Relaxed structures from a DFT study of the aqueous oxidation of the Ge-H bond of GeH(GeH3)2-H (a cluster model of germanium) by HO2⁻; 3 further explicit waters, one-step oxidation

They can include metastable forms and fragments. Learned potentials proposed many of the starting structures.

The reactants' complex (3 Ge, 15 H and 5 O atoms, charge -1, singlet), relaxed in B3LYP-D4 in a continuum of water:
23
pbc="F F F"
Ge -0.335 -0.091 -2.511
Ge -1.753 1.395 -1.202
Ge -2.407 0.524 0.978
H -3.036 1.683 -2.017
O 1.204 -0.524 0.962
O 1.132 -0.55 2.422
O -0.156 -2.67 0.284
O 3.602 -1.482 0.439
O 1.741 2.001 0.452
H 1.046 -0.297 -1.865
H -1.012 -1.467 -2.679
H -0.121 0.507 -3.92
H -1.037 2.753 -1.005
H -3.726 1.183 1.442
H -1.342 0.827 2.052
H -2.636 -1 0.932
H 0.248 -0.18 2.594
H 0.351 -1.832 0.528
H -1.085 -2.399 0.29
H 2.693 -1.1 0.651
H 4.196 -0.718 0.442
H 0.931 2.401 0.105
H 1.501 1.037 0.626

The products' complex (3 Ge, 15 H and 5 O atoms, charge -1, singlet), relaxed in B3LYP-D4 in a continuum of water:
23
pbc="F F F"
Ge 1.483 -2.433 -0.425
Ge -0.53 -1.278 0.356
Ge -2.053 -0.836 -1.509
H 0.803 0.081 2.453
O 1.342 -0.022 3.305
O -0.056 0.267 1.113
O -0.111 3.103 -1.327
O -1.792 2.164 0.712
O 1.844 1.374 -0.301
H 1.16 -3.813 -1.042
H 2.492 -2.658 0.726
H 2.202 -1.596 -1.509
H -1.252 -2.165 1.413
H -3.316 -0.072 -1.047
H -1.36 0.027 -2.587
H -2.521 -2.145 -2.188
H 1.122 0.921 0.254
H 0.653 2.534 -1.08
H -0.791 2.846 -0.663
H -2.584 1.734 0.357
H -1.142 1.4 0.895
H 2.257 -0.119 3.005
H 2.151 0.686 -0.911
